Relaxed point defects in Hg3ZnSe4 (I-42m)

Each is one defect in a periodic cell, named by the atoms that it adds and removes. Nearby atoms may have rearranged, and its site needn't be the most stable one. Unless it was free, the lattice is the bulk crystal's, which may come from another functional.

One interstitial Ar atom (ArHg24Se32Zn8), relaxed in r2SCAN+rVV10 with the lattice free:
65
Lattice="-0.0605 12.1449 -0.0483 -6.0478 6.054 11.8218 0.0186 24.1924 23.6649" pbc="T T T"
Hg -0.147 3.363 3.106
Se -1.369 10.64 4.581
Se -1.623 4.705 4.729
Ar -2.131 13.807 5.556
Zn -0.031 6.134 5.839
Se -1.35 7.608 7.304
Se -0.66 12.742 8.178
Hg -3.121 12.321 8.807
Hg -0.013 9.325 8.961
Hg -2.682 18.328 9.032
Se -4.491 7.651 10.244
Se -1.511 16.427 10.322
Se -4.587 13.803 10.369
Se -1.739 10.465 10.549
Hg -5.996 6.164 11.844
Hg -6.02 12.049 11.807
Zn -3.07 15.152 11.758
Zn -3.161 21.044 11.757
Se -1.608 13.704 13.1
Se -4.426 16.66 13.139
Se -1.78 19.595 13.144
Se -4.449 10.41 13.223
Hg -0.236 21.362 14.22
Hg -2.942 12.062 14.676
Hg -6.002 15.248 14.694
Hg -0.097 15.157 14.705
Hg -3.125 18.155 14.985
Se -4.639 13.475 16.18
Se -1.416 22.79 16.244
Se -1.543 16.586 16.389
Se -4.793 19.628 16.367
Hg -2.991 21.113 17.616
Zn -0.105 18.08 17.668
Zn -0.059 24.261 17.731
Hg -3.024 26.858 17.686
Zn -5.825 17.957 17.867
Se -4.578 22.942 18.975
Se -1.424 19.561 19.137
Se -4.324 16.509 19.161
Se -1.433 25.538 19.253
Hg -6.038 21.227 20.17
Hg -0.11 21.288 20.69
Hg -3.085 30.303 20.797
Hg -3.157 24.184 20.876
Se -4.345 19.916 22.248
Se -4.557 25.883 22.298
Se -1.601 28.619 22.263
Se -1.602 22.65 22.367
Hg -5.977 18.204 23.398
Hg -6.022 24.104 23.636
Zn -3.035 27.191 23.7
Zn -2.976 33.243 23.711
Se -4.408 28.808 24.956
Se -4.384 22.569 25.093
Se -1.538 25.874 25.133
Se -1.532 31.851 25.068
Hg -2.842 36.209 26.547
Hg -2.957 30.327 26.692
Se -5.033 25.392 27.684
Se -4.755 31.738 28.093
Hg -4.655 27.294 29.222
Hg -3.097 33.194 29.532
Se -4.611 35.023 30.838
Se -4.622 28.988 31.025
Hg -6.061 33.45 32.357
